Relaxed structures from a DFT study of interstitial H in amorphous In-Ga-Zn oxide (In:Ga:Zn = 2:2:1)

They can include metastable forms and reference structures, such as a clean host or a free molecule. Learned potentials proposed many of the starting structures, and made any amorphous part.

A periodic cell (Ga28HIn28O98Zn14, charge +1), relaxed in HSE06:
169
Lattice="12.9176 0 0 0 12.9176 0 0 0 12.9176" pbc="T T T"
O 4.823 0.833 0.024
O 7.669 7.886 0.069
O 1.382 11.469 0.169
Ga 8.488 11.571 0.191
Ga 9.197 3.451 0.435
Ga 1.401 6.815 0.405
O 3.884 3.82 0.58
In 1.098 0.449 0.731
O 0.938 2.513 0.718
In 4.394 5.882 0.662
In 9.15 6.54 0.714
O 1.946 8.549 0.732
O 7.646 0.055 1.008
In 12.218 3.921 1.013
Ga 11.565 11.007 0.973
O 10.747 2.31 1.068
O 12.585 6.297 1.095
O 9.771 10.645 1.128
O 11.911 12.859 1.111
Ga 3.745 9.375 1.276
O 10.192 4.786 1.424
O 4.759 11.146 1.428
O 7.715 2.826 1.488
O 4.877 7.821 1.466
Ga 6.67 7.987 1.627
Zn 4.158 0.165 1.739
O 2.389 5.793 1.715
In 2.347 3.59 1.925
O 7.56 6.428 2.244
O 10.188 7.668 2.264
O 2.353 0.423 2.385
Zn 1.164 9.27 2.421
Zn 9.23 9.334 2.435
O 12.411 10.261 2.452
O 7.275 9.406 2.602
O 0.458 4.202 2.734
In 6.957 4.327 2.712
O 5.088 5.134 2.724
Ga 11.791 6.919 2.727
In 7.52 1.108 2.815
O 2.95 9.772 2.883
In 11.337 1.19 2.963
O 5.533 0.401 3.086
In 6.022 11.063 3.067
Zn 10.1 4.534 3.343
O 9.419 0.541 3.385
O 0.351 7.733 3.611
O 3.187 2.677 3.737
In 1.673 6.101 3.812
O 10.989 2.976 3.932
Ga 2.019 1.231 3.985
O 9.901 10.403 3.964
O 11.525 5.675 4.106
Zn 8.127 6.792 4.117
O 3.387 7.209 4.144
Ga 11.803 10.663 4.123
O 0.259 1.767 4.24
Zn 5.014 1.859 4.246
O 6.837 2.636 4.181
O 8.389 4.786 4.196
Ga 4.857 6.165 4.235
O 7.433 11.822 4.393
Ga 12.635 3.727 4.458
Ga 9.235 12.074 4.508
O 11.864 12.472 4.467
O 6.267 7.267 4.671
In 3.507 9.21 4.806
O 5.059 10.56 4.842
O 1.387 4.452 5.077
O 9.408 7.39 5.338
O 1.652 9.824 5.496
O 1.888 0.357 5.628
Zn 3.163 3.619 5.641
O 11.756 9.645 5.637
O 4.551 5.051 5.714
Ga 12.89 0.449 5.805
In 8.169 3.44 5.78
In 9.529 9.328 5.78
Zn 10.638 5.916 5.933
In 0.29 8.198 6.01
O 4.369 1.824 6.064
In 6.426 11.289 6.213
O 11.976 4.162 6.345
O 1.681 6.704 6.29
O 9.549 11.74 6.27
Ga 6.242 7.917 6.38
O 9.51 2.042 6.51
O 7.435 9.338 6.637
O 6.886 0.363 6.763
O 4.472 8.424 6.757
O 9.307 4.811 6.996
Ga 1.372 10.635 7.13
O 12.233 1.489 7.214
O 6.521 3.509 7.151
O 11.837 6.964 7.213
O 0.009 11.884 7.183
In 3.182 0.536 7.273
Ga 5.843 1.816 7.272
Ga 10.958 2.926 7.282
In 0.787 4.99 7.253
Ga 5.509 5.057 7.299
O 6.829 6.394 7.309
Zn 11.131 11.129 7.388
O 2.441 3.627 7.463
In 8.939 0.342 7.639
In 3.16 7.125 7.76
O 10.102 9.507 7.811
O 2.819 11.462 7.862
O 1.074 8.999 7.955
O 5.644 11.068 8.124
Ga 8.331 5.715 8.267
Ga 10.74 7.852 8.366
O 4.778 1.085 8.599
O 4.569 5.834 8.653
In 8.089 9.358 8.734
O 9.058 7.306 8.787
O 8.122 11.465 8.843
O 10.661 12.461 8.834
O 1.892 1.086 8.947
In 12.556 0.375 9.013
O 7.81 1.402 9.028
O 1.675 6.221 8.963
In 4.062 10.213 8.983
Ga 2.035 2.978 9.093
O 10.534 3.136 9.095
O 0.358 3.768 9.178
In 6.384 12.718 9.237
O 7.792 4.668 9.697
In 0.692 7.877 9.706
O 3.756 8.315 9.7
Zn 8.697 2.881 9.834
O 11.64 8.336 9.894
Zn 5.363 7.016 10.09
O 6.641 8.593 10.069
Zn 9.47 11.669 10.185
O 0.738 11.918 10.249
Ga 11.917 3.296 10.306
Ga 2.391 12.739 10.304
O 3.87 11.716 10.504
O 2.858 3.598 10.599
Zn 2.245 5.433 10.717
O 12.181 1.505 10.835
O 9.157 9.648 10.798
O 1.573 9.288 10.908
O 6.597 12.694 11.226
Ga 6.925 4.718 11.362
Ga 10.731 8.916 11.412
H 1.625 1.746 11.529
O 6.12 3.03 11.513
O 0.679 6.524 11.518
Ga 3.098 8.491 11.545
Ga 7.522 9.041 11.622
O 2.312 1.091 11.726
O 5.638 5.951 11.712
Ga 0.683 10.68 11.65
O 9.004 2.27 11.851
In 4.117 2.558 11.919
O 11.654 4.196 11.878
O 9.698 12.32 11.921
Zn 11.804 6.118 12.008
O 3.086 6.699 12.061
O 10.399 7.328 12.172
O 11.896 10.147 12.235
In 10.778 1.066 12.322
In 5.185 11.565 12.278
In 7.031 1.405 12.418
O 4.226 9.613 12.371
O 8.268 4.891 12.598
O 7.079 10.518 12.585

A periodic cell (Ga28HIn28O98Zn14, charge +1), relaxed in r2SCAN:
169
Lattice="12.9176 0 0 0 12.9176 0 0 0 12.9176" pbc="T T T"
O 4.854 0.794 0.07
O 7.625 7.87 0.051
Ga 8.55 11.559 0.207
O 0.839 11.396 0.286
Ga 9.164 3.478 0.446
Ga 1.403 6.812 0.404
O 3.878 3.78 0.587
In 1.126 0.496 0.662
In 4.392 5.859 0.656
In 9.116 6.549 0.714
O 1.937 8.559 0.723
O 0.855 2.568 0.814
Ga 11.778 11.046 0.924
O 7.698 0.039 1.042
O 10.684 2.393 1.101
In 12.191 3.995 1.079
O 12.56 6.307 1.091
O 9.907 10.715 1.124
O 11.878 0.051 1.158
Ga 3.751 9.361 1.288
O 4.754 11.138 1.437
O 7.678 2.8 1.482
O 10.156 4.829 1.459
O 4.873 7.82 1.484
Ga 6.668 8.001 1.638
O 2.393 5.804 1.705
Zn 4.155 0.159 1.771
In 2.35 3.607 1.955
O 7.539 6.432 2.256
O 10.175 7.69 2.254
O 2.336 0.383 2.355
Zn 1.164 9.248 2.442
Zn 9.293 9.395 2.375
O 12.414 10.213 2.478
O 7.331 9.409 2.597
In 6.935 4.317 2.721
O 5.054 5.119 2.721
Ga 11.771 6.946 2.743
O 0.477 4.297 2.813
In 7.524 1.085 2.861
O 2.937 9.793 2.874
In 11.365 1.206 2.966
In 6.063 11.062 3.042
O 5.517 0.395 3.115
O 9.445 0.596 3.432
Zn 10.089 4.564 3.384
O 0.343 7.733 3.626
O 3.212 2.645 3.751
O 11.006 3.006 3.934
In 1.651 6.064 3.861
Ga 2.038 1.209 3.963
O 9.902 10.411 3.961
O 11.501 5.718 4.138
Zn 8.12 6.817 4.107
O 3.364 7.212 4.119
Ga 11.806 10.643 4.129
O 0.273 1.757 4.223
O 6.836 2.638 4.202
O 8.372 4.806 4.213
Ga 4.836 6.167 4.223
Zn 5.04 1.818 4.332
O 7.459 11.863 4.366
Ga 12.652 3.7 4.5
Ga 9.271 12.094 4.511
O 11.863 12.455 4.477
O 6.242 7.287 4.653
In 3.505 9.212 4.793
O 5.067 10.561 4.813
O 1.406 4.373 5.147
O 9.374 7.374 5.373
O 1.614 9.816 5.442
O 1.912 0.34 5.615
Zn 3.196 3.565 5.681
O 4.517 5.061 5.708
O 11.731 9.653 5.672
Ga 12.915 0.431 5.771
In 8.151 3.45 5.799
In 9.489 9.335 5.766
Zn 10.617 5.906 5.957
In 0.258 8.176 5.972
O 4.423 1.865 6.144
O 1.654 6.677 6.239
In 6.408 11.316 6.192
O 9.544 11.741 6.279
O 11.95 4.159 6.367
Ga 6.218 7.931 6.367
O 9.505 2.03 6.513
O 7.414 9.356 6.607
O 6.868 0.373 6.717
O 4.452 8.463 6.758
O 9.307 4.802 7.045
Ga 1.419 10.603 7.095
O 12.264 1.483 7.175
O 6.513 3.562 7.178
O 11.816 6.973 7.217
O 0.034 11.842 7.174
In 3.205 0.559 7.284
Ga 10.954 2.894 7.29
In 0.806 4.947 7.257
Ga 5.46 5.081 7.301
O 6.795 6.412 7.309
Ga 5.934 1.837 7.43
Zn 11.125 11.118 7.363
O 2.451 3.567 7.503
In 8.896 0.343 7.64
In 3.096 7.18 7.75
O 10.054 9.529 7.816
O 2.879 11.442 7.781
O 1.216 8.938 7.936
O 5.716 10.994 8.153
Ga 8.284 5.719 8.28
Ga 10.679 7.856 8.339
O 4.515 5.862 8.65
O 4.767 1.067 8.665
In 8.019 9.401 8.719
O 9.001 7.322 8.795
O 10.7 12.49 8.836
In 12.646 0.306 8.911
O 7.634 1.498 8.914
O 1.645 6.181 8.948
O 8.144 11.534 8.855
O 1.883 1.056 8.972
In 4.064 10.186 8.965
Ga 2.029 2.949 9.145
O 10.509 2.993 9.132
O 0.322 3.718 9.173
In 6.337 12.674 9.301
O 7.767 4.66 9.719
In 0.663 7.848 9.694
O 3.729 8.296 9.713
Zn 8.618 2.86 9.85
O 11.613 8.34 9.849
Zn 5.327 7.02 10.084
O 6.571 8.63 10.072
Zn 9.526 11.641 10.168
Ga 11.86 3.397 10.299
O 0.762 11.921 10.26
Ga 2.429 12.773 10.409
O 3.92 11.711 10.484
O 2.87 3.627 10.597
Zn 2.279 5.446 10.706
O 9.101 9.651 10.761
O 12.264 1.535 10.93
O 1.557 9.29 10.885
H 0.248 1.566 11.322
O 6.671 12.694 11.273
Ga 6.856 4.683 11.369
Ga 10.662 8.876 11.362
O 6.033 3.007 11.521
O 0.661 6.515 11.51
Ga 3.079 8.498 11.549
Ga 7.481 9.045 11.62
Ga 0.577 10.633 11.582
O 5.608 5.963 11.703
O 2.259 1.01 11.818
O 8.984 2.277 11.839
In 3.976 2.453 11.943
O 11.593 4.212 11.891
O 9.712 12.324 11.884
Zn 11.789 6.144 12.013
O 3.07 6.702 12.06
O 10.323 7.277 12.102
O 11.806 10.092 12.14
In 5.22 11.561 12.296
O 4.205 9.628 12.376
In 10.692 1.06 12.457
In 6.978 1.434 12.502
O 8.196 4.884 12.623
O 7.109 10.509 12.644

A periodic cell (Ga28HIn28O98Zn14, charge +1), relaxed in HSE06:
169
Lattice="12.9176 0 0 0 12.9176 0 0 0 12.9176" pbc="T T T"
O 4.851 0.795 0.064
O 7.648 7.9 0.069
Ga 8.565 11.579 0.203
O 0.808 11.423 0.276
Ga 9.154 3.488 0.45
Ga 1.403 6.821 0.407
O 3.848 3.797 0.584
In 1.119 0.506 0.68
In 4.387 5.862 0.653
In 9.121 6.554 0.709
O 1.946 8.561 0.726
O 0.845 2.565 0.841
Ga 11.78 11.06 0.93
O 7.742 0.104 0.987
O 10.675 2.396 1.103
In 12.18 3.984 1.082
O 12.569 6.307 1.098
O 9.908 10.745 1.138
O 11.869 0.067 1.172
Ga 3.765 9.352 1.294
O 10.159 4.833 1.45
O 4.781 11.123 1.447
O 7.682 2.85 1.5
O 4.885 7.811 1.471
Ga 6.676 7.998 1.644
O 2.389 5.809 1.705
Zn 4.171 0.138 1.766
In 2.328 3.62 1.946
O 10.18 7.698 2.239
O 7.551 6.431 2.254
O 2.344 0.37 2.353
Zn 1.167 9.254 2.449
Zn 9.29 9.403 2.373
O 12.42 10.234 2.486
O 7.319 9.416 2.595
In 6.939 4.337 2.739
O 5.067 5.128 2.72
Ga 11.764 6.939 2.738
In 7.528 1.13 2.804
O 0.465 4.305 2.804
O 2.954 9.765 2.883
In 11.332 1.194 2.977
O 5.561 0.386 3.093
In 6.045 11.046 3.086
O 9.404 0.58 3.439
Zn 10.085 4.548 3.373
O 0.336 7.722 3.625
O 3.188 2.645 3.717
In 1.641 6.073 3.837
O 11.012 2.995 3.924
Ga 2.024 1.202 3.951
O 9.889 10.411 3.977
O 11.482 5.713 4.127
Zn 8.111 6.806 4.117
O 3.357 7.19 4.137
Ga 11.788 10.655 4.129
O 0.271 1.761 4.223
O 6.832 2.637 4.198
O 8.373 4.792 4.223
Ga 4.831 6.154 4.233
Zn 5.021 1.844 4.25
O 7.432 11.79 4.435
Ga 12.653 3.703 4.49
Ga 9.225 12.083 4.521
O 11.862 12.466 4.468
O 6.238 7.267 4.663
In 3.505 9.189 4.803
O 5.042 10.558 4.843
O 1.405 4.404 5.123
O 9.37 7.391 5.362
O 1.629 9.787 5.461
O 1.898 0.341 5.606
Zn 3.175 3.574 5.657
O 4.541 5.026 5.703
O 11.738 9.651 5.659
Ga 12.908 0.435 5.765
In 8.149 3.447 5.809
In 9.492 9.334 5.774
Zn 10.608 5.917 5.946
In 0.259 8.174 5.986
O 4.363 1.811 6.065
In 6.389 11.28 6.234
O 1.654 6.684 6.276
O 9.566 11.761 6.279
O 11.977 4.151 6.365
Ga 6.223 7.904 6.377
O 9.508 2.046 6.519
O 7.41 9.332 6.637
O 4.454 8.417 6.736
O 6.864 0.351 6.782
O 9.301 4.802 7.035
Ga 1.408 10.592 7.096
O 12.258 1.473 7.18
O 6.492 3.513 7.169
O 11.808 6.974 7.198
O 0.04 11.845 7.165
In 3.17 0.529 7.282
Ga 5.831 1.813 7.287
Ga 10.966 2.901 7.285
In 0.82 4.953 7.252
Ga 5.465 5.062 7.305
O 6.805 6.379 7.304
Zn 11.132 11.108 7.358
O 2.448 3.568 7.489
In 8.936 0.341 7.643
In 3.108 7.182 7.766
O 10.066 9.513 7.807
O 2.862 11.43 7.784
O 1.159 8.951 7.947
O 5.68 11.017 8.174
Ga 8.295 5.712 8.285
Ga 10.694 7.848 8.338
O 4.764 1.064 8.602
O 4.529 5.872 8.642
In 8.041 9.376 8.733
O 9.016 7.311 8.787
O 8.149 11.49 8.833
O 10.717 12.47 8.831
In 12.643 0.295 8.901
O 1.882 1.062 8.975
O 7.798 1.416 9.013
O 1.655 6.201 8.96
In 4.043 10.236 9.018
Ga 2.048 2.954 9.137
O 10.549 3.043 9.123
O 0.355 3.737 9.183
In 6.39 12.716 9.237
O 7.769 4.653 9.716
In 0.673 7.855 9.707
O 3.73 8.33 9.718
Zn 8.674 2.877 9.852
O 11.619 8.306 9.855
Zn 5.33 7.031 10.098
O 6.603 8.616 10.085
Zn 9.517 11.646 10.158
Ga 11.894 3.404 10.3
O 0.741 11.941 10.27
Ga 2.396 12.8 10.438
O 3.852 11.713 10.529
O 2.897 3.622 10.587
Zn 2.286 5.445 10.711
O 9.118 9.642 10.765
O 12.25 1.541 10.935
O 1.546 9.298 10.899
O 6.595 12.694 11.222
H 0.23 1.559 11.325
Ga 6.863 4.683 11.371
Ga 10.673 8.864 11.363
O 6.028 3.014 11.54
O 0.675 6.527 11.521
Ga 3.07 8.51 11.563
Ga 7.498 9.06 11.628
Ga 0.559 10.643 11.58
O 5.613 5.956 11.712
O 2.238 1.035 11.84
O 8.987 2.289 11.856
O 11.635 4.21 11.894
O 9.716 12.341 11.873
In 3.976 2.462 11.963
Zn 11.804 6.14 12.029
O 3.08 6.714 12.061
O 10.338 7.275 12.114
O 11.8 10.091 12.144
In 5.21 11.563 12.293
In 6.985 1.414 12.423
O 4.202 9.636 12.385
In 10.681 1.071 12.465
O 8.215 4.899 12.604
O 7.126 10.545 12.617

A periodic cell (Ga28HIn28O98Zn14, charge +1), relaxed in r2SCAN:
169
Lattice="12.9176 0 0 0 12.9176 0 0 0 12.9176" pbc="T T T"
O 7.57 7.831 0.029
H 2.683 3.904 0.071
O 4.873 0.845 0.178
O 0.835 11.535 0.272
Ga 8.519 11.524 0.298
In 1.089 0.724 0.417
O 1.1 2.871 0.429
Ga 9.112 3.471 0.415
O 3.583 3.818 0.452
Ga 1.348 6.769 0.476
In 4.372 5.898 0.708
In 12.151 3.974 0.817
In 9.084 6.545 0.751
O 1.901 8.483 0.879
Ga 11.827 11.186 0.945
O 10.617 2.412 1.009
O 11.919 0.191 1.145
O 9.956 10.727 1.139
O 12.569 6.184 1.186
O 7.548 12.822 1.165
Ga 3.714 9.384 1.358
O 7.654 2.754 1.489
O 10.099 4.821 1.452
O 4.696 11.165 1.472
O 4.855 7.838 1.555
Ga 6.665 8.033 1.643
Zn 4.061 0.206 1.835
O 2.277 5.69 1.86
O 2.192 0.593 2.257
In 2.05 3.554 2.304
O 7.505 6.45 2.276
O 10.157 7.636 2.353
Zn 9.363 9.396 2.393
Zn 1.122 9.297 2.492
O 7.377 9.448 2.549
O 12.433 10.323 2.505
O 12.831 3.363 2.652
In 6.948 4.296 2.725
O 5.042 5.11 2.676
Ga 11.766 6.884 2.777
In 7.543 1.034 2.947
O 2.89 9.86 2.933
In 11.409 1.434 2.951
In 6.147 11.14 2.971
O 5.461 0.387 3.171
O 9.539 0.59 3.326
Zn 10.083 4.466 3.33
O 0.28 7.782 3.683
O 3.184 2.52 3.848
Ga 1.946 1.104 4.021
In 1.762 6.313 3.951
O 9.919 10.393 3.993
O 11.574 5.589 4.128
Zn 8.175 6.809 4.11
O 6.832 2.63 4.202
O 8.371 4.808 4.201
Ga 4.89 6.186 4.2
O 3.493 7.35 4.202
Ga 11.816 10.639 4.175
O 10.762 2.964 4.266
O 7.577 11.971 4.284
Zn 5.046 1.764 4.442
O 0.216 1.696 4.478
Ga 12.514 3.733 4.518
O 1.444 4.371 4.518
Ga 9.448 12.159 4.521
O 11.722 12.419 4.639
O 6.294 7.277 4.681
In 3.556 9.365 4.841
O 5.223 10.541 4.776
O 9.449 7.359 5.374
O 1.906 0.163 5.634
Zn 3.085 3.597 5.638
O 1.651 9.793 5.555
O 4.486 5.066 5.661
O 11.743 9.625 5.708
In 8.212 3.38 5.751
In 9.508 9.327 5.787
Ga 12.864 0.387 5.899
Zn 10.614 5.86 5.945
In 0.255 8.175 6.049
In 6.565 11.378 6.125
O 4.4 1.901 6.232
O 1.607 6.573 6.237
O 9.448 11.671 6.313
O 12.007 4.13 6.397
Ga 6.226 7.944 6.387
O 6.9 0.458 6.635
O 9.488 1.96 6.576
O 7.441 9.345 6.637
O 4.465 8.501 6.868
O 9.313 4.773 7.013
O 6.549 3.56 7.141
Ga 5.482 5.057 7.234
Ga 1.375 10.607 7.199
In 3.248 0.476 7.269
O 12.237 1.451 7.314
Ga 10.944 2.848 7.296
O 6.797 6.409 7.309
O 11.853 6.868 7.289
O 12.9 11.821 7.277
O 2.238 3.664 7.392
Zn 11.077 11.118 7.427
Ga 5.97 1.842 7.506
In 0.611 5.055 7.491
In 8.845 0.307 7.698
In 3.101 7.106 7.729
O 10.099 9.456 7.856
O 2.834 11.408 7.923
O 1.141 8.907 7.983
O 5.619 11.157 7.973
Ga 8.274 5.656 8.262
Ga 10.697 7.776 8.397
O 4.52 5.813 8.599
O 4.745 1.086 8.715
In 8.078 9.335 8.738
O 9.008 7.248 8.812
O 1.9 1.047 8.907
O 7.544 1.472 8.936
In 4.186 10.078 8.873
O 8.046 11.476 8.902
O 10.612 12.439 8.886
O 1.648 6.225 9.009
In 12.562 0.321 9.094
Ga 1.999 2.927 9.066
O 10.448 3.046 9.101
O 0.318 3.756 9.277
In 6.238 12.628 9.364
O 7.708 4.636 9.711
O 3.716 8.247 9.743
In 0.678 7.883 9.78
Zn 8.584 2.831 9.855
O 11.588 8.196 9.953
O 6.537 8.636 10.043
Zn 5.317 6.968 10.054
Zn 9.42 11.639 10.231
O 0.836 11.845 10.199
Ga 11.827 3.221 10.314
Ga 2.514 12.683 10.257
O 4.041 11.624 10.425
O 2.911 3.605 10.505
Zn 2.196 5.37 10.75
O 9.089 9.61 10.778
O 12.123 1.459 10.908
O 1.547 9.242 11.037
O 6.615 12.718 11.325
Ga 6.817 4.676 11.372
Ga 10.674 8.931 11.433
O 6.009 3.007 11.591
O 0.635 6.451 11.569
Ga 3.119 8.454 11.571
Ga 7.444 9.036 11.617
Ga 0.615 10.684 11.613
O 2.483 0.856 11.728
O 5.544 5.945 11.709
In 4.018 2.343 11.82
O 8.883 2.263 11.824
O 11.422 4.257 11.767
Zn 11.707 6.155 11.857
O 9.575 12.338 11.938
O 11.811 10.194 12.125
O 3.01 6.665 12.16
O 10.376 7.369 12.271
In 5.183 11.573 12.347
In 10.666 1.056 12.369
O 4.165 9.609 12.449
In 6.965 1.409 12.6
O 8.141 4.896 12.634
O 7.08 10.489 12.647

A periodic cell (Ga28HIn28O98Zn14, charge +1), relaxed in HSE06:
169
Lattice="12.9176 0 0 0 12.9176 0 0 0 12.9176" pbc="T T T"
H 2.667 3.899 0.111
O 7.61 7.859 0.051
O 4.872 0.842 0.169
Ga 8.535 11.549 0.281
O 0.802 11.559 0.253
Ga 9.101 3.468 0.415
In 1.097 0.724 0.476
O 1.107 2.859 0.487
O 3.578 3.836 0.458
Ga 1.354 6.767 0.479
In 4.376 5.899 0.706
In 9.097 6.537 0.739
In 12.143 3.949 0.827
O 1.911 8.483 0.858
Ga 11.825 11.197 0.95
O 10.606 2.403 1.009
O 9.955 10.758 1.149
O 7.595 12.886 1.114
O 11.919 0.205 1.172
O 12.574 6.171 1.172
O 10.097 4.812 1.445
Ga 3.736 9.375 1.361
O 7.643 2.78 1.49
O 4.874 7.831 1.533
O 4.735 11.148 1.48
Ga 6.682 8.021 1.649
Zn 4.085 0.19 1.833
O 2.273 5.696 1.868
O 2.212 0.532 2.281
In 2.023 3.59 2.335
O 7.521 6.438 2.266
O 10.174 7.645 2.313
Zn 9.362 9.401 2.381
Zn 1.127 9.3 2.479
O 12.437 10.333 2.505
O 7.366 9.445 2.556
O 12.827 3.407 2.663
In 6.95 4.3 2.731
O 5.06 5.117 2.672
Ga 11.764 6.873 2.763
In 7.529 1.05 2.909
O 2.908 9.828 2.931
In 11.381 1.395 2.981
In 6.122 11.108 3.022
O 5.485 0.381 3.167
Zn 10.086 4.45 3.324
O 9.494 0.582 3.36
O 0.278 7.769 3.663
O 3.165 2.524 3.834
Ga 1.944 1.1 4.015
In 1.749 6.321 3.959
O 9.912 10.389 3.997
O 11.558 5.588 4.12
Zn 8.162 6.792 4.115
O 6.837 2.623 4.198
O 8.372 4.791 4.198
Ga 4.885 6.17 4.206
O 3.488 7.325 4.19
Ga 11.804 10.656 4.167
O 10.77 2.945 4.256
O 7.531 11.918 4.331
Zn 5.043 1.773 4.424
O 0.219 1.703 4.459
Ga 12.506 3.734 4.516
O 1.441 4.388 4.526
Ga 9.378 12.128 4.518
O 11.749 12.435 4.611
O 6.29 7.254 4.682
In 3.543 9.326 4.845
O 5.177 10.538 4.808
O 9.45 7.376 5.347
O 1.651 9.773 5.548
O 1.901 0.19 5.64
Zn 3.08 3.601 5.639
O 4.493 5.055 5.669
O 11.746 9.63 5.692
In 8.201 3.39 5.757
In 9.513 9.325 5.79
Ga 12.867 0.396 5.887
Zn 10.604 5.876 5.938
In 0.25 8.186 6.065
O 4.396 1.877 6.22
O 1.599 6.59 6.249
In 6.513 11.321 6.173
O 9.474 11.68 6.305
O 12.016 4.13 6.397
Ga 6.223 7.919 6.386
O 9.469 1.977 6.586
O 7.439 9.322 6.636
O 6.876 0.378 6.69
O 4.454 8.443 6.819
O 9.299 4.783 7.001
O 6.533 3.534 7.132
Ga 5.484 5.044 7.244
Ga 1.38 10.616 7.173
In 3.229 0.488 7.275
O 12.231 1.45 7.305
Ga 10.942 2.851 7.287
O 6.798 6.388 7.304
O 11.844 6.882 7.275
O 12.912 11.831 7.262
O 2.238 3.675 7.399
Zn 11.09 11.114 7.41
Ga 5.96 1.815 7.483
In 0.616 5.06 7.483
In 8.857 0.296 7.681
In 3.117 7.094 7.729
O 10.091 9.456 7.845
O 2.864 11.401 7.854
O 1.108 8.941 7.983
O 5.671 11.031 8.073
Ga 8.278 5.662 8.265
Ga 10.696 7.785 8.393
O 4.531 5.821 8.603
O 4.763 1.03 8.685
In 8.064 9.343 8.736
O 9.011 7.253 8.796
O 1.912 1.067 8.922
O 7.571 1.459 8.921
O 8.086 11.473 8.896
O 10.627 12.438 8.865
O 1.649 6.249 8.998
In 4.118 10.129 8.952
In 12.551 0.328 9.08
Ga 1.998 2.948 9.074
O 10.456 3.079 9.087
O 0.32 3.773 9.27
In 6.288 12.617 9.33
O 7.701 4.637 9.705
Zn 8.592 2.836 9.837
In 0.687 7.902 9.77
O 3.714 8.272 9.763
O 11.602 8.197 9.938
Zn 5.321 6.987 10.075
O 6.584 8.606 10.067
Zn 9.468 11.62 10.221
O 0.82 11.88 10.204
Ga 11.83 3.233 10.302
Ga 2.48 12.739 10.311
O 2.91 3.611 10.513
O 3.96 11.639 10.471
Zn 2.209 5.391 10.745
O 9.115 9.607 10.772
O 12.089 1.467 10.88
O 1.54 9.267 11.024
O 6.566 12.723 11.297
Ga 6.822 4.675 11.373
Ga 10.69 8.911 11.425
O 5.998 3.012 11.598
O 0.655 6.481 11.566
Ga 3.09 8.468 11.601
Ga 7.48 9.042 11.624
Ga 0.592 10.7 11.601
O 5.554 5.941 11.726
O 2.458 0.906 11.77
O 8.878 2.266 11.822
O 11.47 4.248 11.775
In 4.01 2.365 11.852
Zn 11.739 6.146 11.884
O 9.601 12.349 11.923
O 11.806 10.185 12.127
O 3.023 6.672 12.166
O 10.383 7.35 12.25
In 5.186 11.571 12.349
In 10.667 1.07 12.364
O 4.154 9.625 12.454
In 6.96 1.407 12.556
O 8.161 4.899 12.612
O 7.104 10.515 12.62
